Relaxed structures: Zn0.1875Cd0.8125Se/Hg0.125Zn0.3125Cd0.125Mg0.4375Se on InP(001)

Each layer is strained to the substrate's lattice, and an alloy is one quasirandom cell.

Bulk Hg0.125Zn0.3125Cd0.125Mg0.4375Se, strained in its (001) plane (2 Cd, 2 Hg, 7 Mg, 16 Se and 5 Zn atoms), relaxed in r2SCAN+rVV10:
32
Lattice="8.3226 0 0 0 8.3226 0 0 0 11.7972" pbc="T T T"
Zn 4.179 4.204 0.732
Mg 4.169 8.267 0.741
Hg 8.317 8.257 0.733
Zn 8.305 4.207 0.759
Se 2.082 4.187 2.088
Se 6.241 4.295 2.124
Se 2.148 0.005 2.287
Se 6.189 8.198 2.299
Mg 2.072 2.146 3.672
Hg 6.256 2.146 3.684
Mg 2.078 6.201 3.67
Zn 6.264 6.198 3.7
Se 4.223 6.238 5.075
Se 8.27 6.173 5.127
Se 4.089 2.081 5.239
Se 0.06 2.139 5.283
Mg 4.178 4.215 6.604
Zn 8.293 4.203 6.617
Mg 4.172 8.271 6.643
Mg 8.305 8.268 6.65
Se 2.023 4.237 7.979
Se 6.291 4.273 8.052
Se 2.08 8.263 8.109
Se 6.237 8.202 8.166
Cd 2.093 2.14 9.575
Cd 6.238 2.118 9.569
Mg 2.08 6.194 9.592
Zn 6.231 6.193 9.597
Se 8.258 6.101 10.991
Se 4.216 6.168 11.031
Se 4.174 2.139 11.205
Se 8.319 2.203 11.162

A superlattice of the two layers (22 Cd, 4 Hg, 10 Mg, 48 Se and 12 Zn atoms), relaxed in r2SCAN:
96
Lattice="8.3226 0 0 0 8.3226 0 0 0 36.3728" pbc="T T T"
Cd 8.311 4.174 0.736
Zn 8.299 8.288 0.725
Cd 4.163 4.176 0.846
Cd 4.157 8.281 0.785
Se 1.93 8.281 2.233
Se 6.367 8.308 2.241
Se 2.035 4.168 2.381
Se 6.277 4.152 2.386
Cd 1.985 2.021 3.892
Cd 6.325 2.026 3.922
Cd 1.982 6.27 3.946
Cd 6.327 6.273 3.929
Se 4.148 2.062 5.395
Se 4.159 6.245 5.414
Se 0.001 2.064 5.654
Se 8.311 6.234 5.677
Cd 4.156 4.148 7.004
Zn 8.316 4.142 7.018
Cd 4.156 8.322 7.008
Zn 8.315 8.318 7.009
Se 1.958 4.157 8.49
Se 6.354 4.156 8.492
Se 1.961 8.318 8.458
Se 6.351 8.32 8.459
Cd 1.998 2.058 10.088
Cd 6.324 2.058 10.091
Cd 1.999 6.259 10.091
Cd 6.324 6.259 10.093
Se 4.161 2.06 11.584
Se 4.161 6.266 11.592
Se 0.001 1.961 11.813
Se 0.003 6.37 11.82
Cd 4.165 0.006 13.238
Cd 4.166 4.159 13.154
Zn 0.009 0.01 13.31
Cd 0.006 4.163 13.257
Se 1.999 0.027 14.767
Se 6.337 0.012 14.761
Se 2.125 4.149 14.799
Se 6.209 4.163 14.798
Cd 2.108 2.092 16.432
Cd 6.234 2.088 16.401
Cd 2.112 6.248 16.363
Cd 6.231 6.25 16.384
Se 0.019 6.125 17.95
Se 8.32 2.212 18.001
Se 4.162 6.22 18.021
Se 4.186 2.134 18.066
Zn 0.017 4.19 19.445
Zn 4.174 4.193 19.423
Hg 0.012 8.31 19.448
Mg 4.159 0.001 19.472
Se 2.093 4.165 20.796
Se 6.255 4.293 20.794
Se 2.148 0.027 21.015
Se 6.195 8.218 20.994
Mg 2.06 2.155 22.393
Hg 6.252 2.164 22.386
Mg 2.076 6.199 22.35
Zn 6.263 6.204 22.373
Se 4.223 6.224 23.752
Se 8.271 6.185 23.802
Se 4.087 2.08 23.935
Se 0.052 2.154 23.985
Mg 4.185 4.207 25.289
Zn 8.298 4.226 25.305
Mg 4.18 8.26 25.309
Mg 8.298 8.276 25.321
Se 2.03 4.25 26.656
Se 6.292 4.277 26.724
Se 6.236 8.207 26.834
Se 2.082 8.265 26.77
Cd 2.093 2.143 28.239
Cd 6.243 2.123 28.242
Mg 2.081 6.21 28.263
Zn 6.231 6.197 28.261
Se 8.26 6.095 29.646
Se 4.216 6.159 29.688
Se 0.001 2.202 29.833
Se 4.174 2.157 29.871
Zn 4.176 4.211 31.215
Zn 8.304 4.21 31.22
Hg 8.32 8.246 31.189
Mg 4.186 8.268 31.156
Se 2.067 4.2 32.566
Se 6.251 4.302 32.602
Se 6.173 8.184 32.725
Se 2.178 8.302 32.695
Mg 2.058 2.108 34.068
Hg 6.248 2.122 34.12
Mg 2.07 6.227 34.137
Zn 6.255 6.221 34.167
Se 4.216 6.198 35.535
Se 4.064 2.097 35.629
Se 8.266 6.331 35.586
Se 0.074 1.966 35.675
